Relaxed crystal structures

ZnGeC (P-3m1), relaxed in r2SCAN:
{"group": "P-3m1", "cell": {"a": 2.58, "c": 30.958}, "sites": [["Zn", "2c", 0, 0, 0.175], ["Zn", "2d", "1/3", "2/3", 0.2563], ["Ge", "1a", 0, 0, 0], ["Ge", "1b", 0, 0, 0.5], ["Ge", "2c", 0, 0, 0.0864], ["C", "2c", 0, 0, 0.3734], ["C", "2d", "1/3", "2/3", 0.3734]]}

ZnGeC (P-3), relaxed in r2SCAN:
{"group": "P-3", "cell": {"a": 4.256, "c": 75.386}, "sites": [["Ge", "2c", 0, 0, 0.0164], ["Ge", "2d", "1/3", "2/3", 0.0263], ["Ge", "2d", "1/3", "2/3", 0.059], ["Ge", "2d", "2/3", "1/3", 0.0689], ["Ge", "2d", "2/3", "1/3", 0.1017], ["Ge", "2c", 0, 0, 0.1116], ["Ge", "2c", 0, 0, 0.1444], ["Ge", "2d", "1/3", "2/3", 0.1543], ["Ge", "2d", "1/3", "2/3", 0.1871], ["Ge", "2d", "2/3", "1/3", 0.197], ["Ge", "2d", "2/3", "1/3", 0.2299], ["Ge", "2c", 0, 0, 0.2406], ["Zn", "6g", 0.3322, -0.0006, 0.2742], ["Zn", "6g", 0.6674, -0.0001, 0.3102], ["Zn", "6g", 0.3328, -0.0003, 0.3464], ["Zn", "6g", 0.6669, -0.0002, 0.3816], ["C", "6g", 0.6667, 0, 0.4298], ["C", "2c", 0, 0, 0.4298], ["C", "2d", "1/3", "2/3", 0.4298], ["C", "2d", "2/3", "1/3", 0.4298], ["C", "6g", 0.3333, 0, 0.4766], ["C", "2c", 0, 0, 0.4766], ["C", "2d", "1/3", "2/3", 0.4766], ["C", "2d", "2/3", "1/3", 0.4766]]}

ZnGeC (R-3m), relaxed in r2SCAN:
{"group": "R-3m", "cell": {"a": 3.231, "c": 30.063}, "sites": [["Ge", "6c", 0, 0, 0.0417], ["C", "6c", 0, 0, 0.3952], ["Zn", "6c", 0, 0, 0.4611]]}

ZnGeC (P-3), relaxed in r2SCAN:
{"group": "P-3", "cell": {"a": 4.244, "c": 76.649}, "sites": [["Ge", "2c", 0, 0, 0.0161], ["Ge", "2d", "1/3", "2/3", 0.0259], ["Ge", "2d", "1/3", "2/3", 0.0581], ["Ge", "2d", "2/3", "1/3", 0.0679], ["Ge", "2d", "2/3", "1/3", 0.1001], ["Ge", "2c", 0, 0, 0.1099], ["Ge", "2c", 0, 0, 0.1422], ["Ge", "2d", "1/3", "2/3", 0.1519], ["Ge", "2d", "1/3", "2/3", 0.1842], ["Ge", "2d", "2/3", "1/3", 0.194], ["Ge", "2d", "2/3", "1/3", 0.2263], ["Ge", "2c", 0, 0, 0.2364], ["Zn", "2c", 0, 0, 0.2687], ["Zn", "2d", "1/3", "2/3", 0.2782], ["Zn", "2d", "2/3", "1/3", 0.2782], ["Zn", "6g", 0.6664, -0.0002, 0.3114], ["Zn", "2c", 0, 0, 0.3433], ["Zn", "2d", "1/3", "2/3", 0.3495], ["Zn", "2d", "2/3", "1/3", 0.35], ["Zn", "6g", 0.6665, -0.0003, 0.3831], ["C", "6g", 0.6667, 0, 0.4311], ["C", "2c", 0, 0, 0.4311], ["C", "2d", "1/3", "2/3", 0.4311], ["C", "2d", "2/3", "1/3", 0.4311], ["C", "6g", 0.3333, 0, 0.477], ["C", "2c", 0, 0, 0.477], ["C", "2d", "1/3", "2/3", 0.477], ["C", "2d", "2/3", "1/3", 0.477]]}

ZnGeC (P-1), relaxed in r2SCAN:
{"group": "P-1", "cell": {"a": 4.217, "b": 4.228, "c": 76.746, "alpha": 88.34, "beta": 90.98, "gamma": 119.91}, "sites": [["Ge", "2i", 0.001, -0.0081, 0.0161], ["Ge", "2i", 0.3347, 0.6532, 0.0259], ["Ge", "2i", 0.3366, 0.6369, 0.0581], ["Ge", "2i", 0.6703, 0.2982, 0.0679], ["Ge", "2i", 0.6722, 0.282, 0.1001], ["Ge", "2i", 0.0059, -0.0567, 0.11], ["Ge", "2i", 0.0077, -0.0731, 0.1422], ["Ge", "2i", 0.3415, 0.5883, 0.152], ["Ge", "2i", 0.3432, 0.5716, 0.1842], ["Ge", "2i", 0.6771, 0.2332, 0.194], ["Ge", "2i", 0.6753, 0.2097, 0.2263], ["Ge", "2i", 0.0123, -0.1228, 0.2369], ["Zn", "2i", 0.1701, 0.173, 0.2688], ["Zn", "2i", 0.507, 0.8402, 0.2793], ["Zn", "2i", 0.8387, 0.5112, 0.267], ["Zn", "2i", -0.0014, 0.8102, 0.3005], ["Zn", "2i", 0.6741, 0.1515, 0.3162], ["Zn", "2i", 0.3393, 0.4855, 0.3105], ["Zn", "2i", 0.1415, 0.0725, 0.3386], ["Zn", "2i", 0.4811, 0.7465, 0.347], ["Zn", "2i", 0.8163, 0.4133, 0.3523], ["Zn", "2i", -0.0158, 0.7217, 0.3868], ["Zn", "2i", 0.6478, 0.0515, 0.3826], ["Zn", "2i", 0.3164, 0.3913, 0.3788], ["C", "2i", 0.6655, 0.031, 0.4312], ["C", "2i", -0.0012, 0.6977, 0.4311], ["C", "2i", 0.3322, 0.3643, 0.4312], ["C", "2i", 0.3321, 0.0312, 0.4312], ["C", "2i", 0.6651, 0.6976, 0.4312], ["C", "2i", 0.9987, 0.3642, 0.4312], ["C", "2i", 0.3346, 0.0111, 0.4771], ["C", "2i", 0.0012, 0.3445, 0.4771], ["C", "2i", 0.6679, 0.6778, 0.4771], ["C", "2i", 0.0011, 0.0111, 0.4771], ["C", "2i", 0.3344, 0.6778, 0.4771], ["C", "2i", 0.6677, 0.3444, 0.4771]]}

ZnGeC (P1), relaxed in r2SCAN:
{"group": "P1", "cell": {"a": 4.215, "b": 4.229, "c": 76.593, "alpha": 90.13, "beta": 89.47, "gamma": 119.89}, "sites": [["Ge", "1a", 0, 0, 0.0161], ["Ge", "1a", 0.3311, 0.6655, 0.0259], ["Ge", "1a", 0.3245, 0.6633, 0.0582], ["Ge", "1a", 0.6556, 0.3288, 0.068], ["Ge", "1a", 0.6491, 0.3266, 0.1003], ["Ge", "1a", -0.0198, -0.0079, 0.1101], ["Ge", "1a", -0.0263, -0.0099, 0.1424], ["Ge", "1a", 0.3048, 0.6556, 0.1522], ["Ge", "1a", 0.2986, 0.6541, 0.1845], ["Ge", "1a", 0.6298, 0.3199, 0.1943], ["Ge", "1a", 0.6189, 0.309, 0.2266], ["Ge", "1a", -0.0465, -0.0182, 0.2372], ["Ge", "1a", 0.0065, 0.0022, 0.9839], ["Ge", "1a", 0.6755, 0.3367, 0.974], ["Ge", "1a", 0.682, 0.339, 0.9418], ["Ge", "1a", 0.3509, 0.6735, 0.9319], ["Ge", "1a", 0.3574, 0.6757, 0.8997], ["Ge", "1a", 0.0263, 0.0102, 0.8898], ["Ge", "1a", 0.0329, 0.0124, 0.8576], ["Ge", "1a", 0.7018, 0.3469, 0.8477], ["Ge", "1a", 0.7082, 0.349, 0.8154], ["Ge", "1a", 0.3771, 0.6835, 0.8057], ["Ge", "1a", 0.3838, 0.6858, 0.773], ["Ge", "1a", 0.0526, 0.0203, 0.7639], ["Zn", "1a", 0.0972, 0.28, 0.2692], ["Zn", "1a", 0.4314, 0.9519, 0.2796], ["Zn", "1a", 0.7655, 0.6157, 0.2669], ["Zn", "1a", 0.9114, 0.919, 0.3007], ["Zn", "1a", 0.2504, 0.6001, 0.3104], ["Zn", "1a", 0.5845, 0.2704, 0.3165], ["Zn", "1a", 0.0384, 0.1854, 0.3379], ["Zn", "1a", 0.3787, 0.8687, 0.3461], ["Zn", "1a", 0.7155, 0.5448, 0.3536], ["Zn", "1a", 0.1838, 0.4886, 0.3752], ["Zn", "1a", 0.5207, 0.165, 0.3827], ["Zn", "1a", 0.8594, 0.8451, 0.391], ["Zn", "1a", 0.3224, 0.7781, 0.4121], ["Zn", "1a", 0.6597, 0.4553, 0.4197], ["Zn", "1a", -0.0027, 0.133, 0.4276], ["Zn", "1a", 0.4662, 0.078, 0.449], ["Zn", "1a", 0.8035, 0.7554, 0.4571], ["Zn", "1a", 0.1398, 0.4305, 0.4645], ["Zn", "1a", 0.6108, 0.3798, 0.4864], ["Zn", "1a", -0.0539, 0.0532, 0.4944], ["Zn", "1a", 0.2811, 0.7251, 0.5002], ["Zn", "1a", 0.7692, 0.7129, 0.5261], ["Zn", "1a", 0.0988, 0.3738, 0.5307], ["Zn", "1a", 0.4351, 0.0476, 0.5338], ["C", "1a", 0.7426, 0.0372, 0.5785], ["C", "1a", 0.0756, 0.7038, 0.5785], ["C", "1a", 0.4092, 0.3707, 0.5785], ["C", "1a", -0.2578, -0.2961, 0.5785], ["C", "1a", 0.0756, 0.3706, 0.5785], ["C", "1a", 0.4089, 0.0372, 0.5785], ["C", "1a", 0.0706, -0.2976, 0.6245], ["C", "1a", -0.2627, 0.0357, 0.6245], ["C", "1a", 0.4039, 0.3691, 0.6245], ["C", "1a", 0.0708, 0.0357, 0.6245], ["C", "1a", 0.4041, 0.7024, 0.6245], ["C", "1a", 0.7375, 0.3691, 0.6245], ["C", "1a", 0.3981, 0.0359, 0.6704], ["C", "1a", -0.2685, 0.7026, 0.6704], ["C", "1a", 0.0648, 0.3693, 0.6704], ["C", "1a", 0.0646, 0.0359, 0.6704], ["C", "1a", 0.3979, 0.7026, 0.6704], ["C", "1a", 0.7312, 0.3693, 0.6704], ["C", "1a", 0.3905, 0.034, 0.7164], ["C", "1a", 0.0571, 0.3674, 0.7164], ["C", "1a", 0.7238, 0.7007, 0.7164], ["C", "1a", -0.276, 0.034, 0.7164], ["C", "1a", 0.0573, 0.7007, 0.7164], ["C", "1a", 0.3907, 0.3674, 0.7164]]}

ZnGeC (P1), no spin, relaxed in r2SCAN:
{"group": "P1", "cell": {"a": 4.229, "b": 4.233, "c": 39.014, "alpha": 90.09, "beta": 90.06, "gamma": 119.96}, "sites": [["Ge", "1a", 0, 0, 0.0316], ["Ge", "1a", 0.3337, 0.667, 0.0509], ["Ge", "1a", 0.3355, 0.6688, 0.1143], ["Ge", "1a", 0.6692, 0.336, 0.1335], ["Ge", "1a", 0.664, 0.326, 0.197], ["Ge", "1a", 0.0007, -0.0011, 0.2177], ["Ge", "1a", -0.0015, -0.0016, 0.9683], ["Ge", "1a", 0.6648, 0.3314, 0.9489], ["Ge", "1a", 0.6634, 0.3297, 0.8856], ["Ge", "1a", 0.3298, 0.6628, 0.8661], ["Ge", "1a", 0.3284, 0.6613, 0.8029], ["Ge", "1a", -0.0053, -0.0057, 0.782], ["Zn", "1a", 0.1685, 0.3166, 0.279], ["Zn", "1a", 0.5008, 0.9834, 0.3001], ["Zn", "1a", 0.8351, 0.6497, 0.2772], ["Zn", "1a", 0.9984, 0.9825, 0.344], ["Zn", "1a", 0.3311, 0.6489, 0.3644], ["Zn", "1a", 0.6664, 0.3194, 0.3656], ["Zn", "1a", 0.3185, 0.317, 0.4279], ["Zn", "1a", 0.6539, 0.9838, 0.4283], ["Zn", "1a", 0.987, 0.6522, 0.4299], ["Zn", "1a", -0.0066, -0.0071, 0.7186], ["Zn", "1a", 0.3265, 0.6593, 0.7037], ["Zn", "1a", 0.6598, 0.3259, 0.7036], ["C", "1a", 0.6533, -0.0122, 0.5232], ["C", "1a", -0.0133, 0.6545, 0.5232], ["C", "1a", 0.32, 0.3212, 0.5232], ["C", "1a", -0.0133, -0.0121, 0.5233], ["C", "1a", 0.3201, 0.6545, 0.5232], ["C", "1a", 0.6534, 0.3212, 0.5232], ["C", "1a", 0.3223, -0.0097, 0.6138], ["C", "1a", -0.0109, 0.3235, 0.6138], ["C", "1a", 0.6559, 0.6571, 0.6138], ["C", "1a", -0.011, -0.0097, 0.6137], ["C", "1a", 0.3224, 0.6569, 0.6138], ["C", "1a", 0.6557, 0.3236, 0.6138]]}

ZnGeC (P-3), relaxed in r2SCAN:
{"group": "P-3", "cell": {"a": 4.215, "c": 76.428}, "sites": [["Ge", "2c", 0, 0, 0.0162], ["Ge", "2d", "1/3", "2/3", 0.0261], ["Ge", "2d", "1/3", "2/3", 0.0585], ["Ge", "2d", "2/3", "1/3", 0.0683], ["Ge", "2d", "2/3", "1/3", 0.1008], ["Ge", "2c", 0, 0, 0.1106], ["Ge", "2d", "1/3", "2/3", 0.1541], ["Ge", "2d", "2/3", "1/3", 0.1994], ["Ge", "2c", 0, 0, 0.2444], ["Ge", "2d", "1/3", "2/3", 0.2895], ["Ge", "2d", "2/3", "1/3", 0.3341], ["Ge", "2c", 0, 0, 0.3816], ["Zn", "2c", 0, 0, 0.1424], ["Zn", "2d", "2/3", "1/3", 0.1647], ["Zn", "2d", "1/3", "2/3", 0.1871], ["Zn", "2c", 0, 0, 0.2103], ["Zn", "2d", "2/3", "1/3", 0.233], ["Zn", "2d", "1/3", "2/3", 0.2557], ["Zn", "2c", 0, 0, 0.2782], ["Zn", "2d", "2/3", "1/3", 0.3006], ["Zn", "2d", "1/3", "2/3", 0.3234], ["Zn", "2c", 0, 0, 0.3472], ["Zn", "2d", "2/3", "1/3", 0.3672], ["Zn", "2d", "1/3", "2/3", 0.3864], ["C", "6g", 0.6669, 0.0002, 0.431], ["C", "2c", 0, 0, 0.431], ["C", "2d", "1/3", "2/3", 0.4309], ["C", "2d", "2/3", "1/3", 0.4309], ["C", "6g", 0.3333, 0, 0.477], ["C", "2c", 0, 0, 0.477], ["C", "2d", "1/3", "2/3", 0.477], ["C", "2d", "2/3", "1/3", 0.477]]}

ZnGeC (P21/c), relaxed in r2SCAN:
{"group": "P2_1/c", "cell": {"a": 36.677, "b": 5.011, "c": 4.231, "beta": 89.34}, "sites": [["Zn", "4e", 0.1421, 0.123, 0.5479], ["Zn", "4e", 0.1545, 0.6169, 0.5463], ["Zn", "4e", 0.2135, 0.5993, 1.0236], ["Zn", "4e", 0.2385, 0.1158, 1.0212], ["Ge", "4e", 0.2989, 0.6182, 0.5208], ["Ge", "4e", 0.357, 0.1222, 1.0142], ["Ge", "4e", 0.4144, 0.6256, 0.5087], ["Ge", "4e", 0.4715, 0.1251, 1.0028], ["C", "4e", 0.048, 0.1249, 0.25], ["C", "4e", 0.0481, 0.1249, 0.5845], ["C", "4e", 0.048, 0.6251, 0.2502], ["C", "4e", 0.048, 0.6251, 0.5845]]}
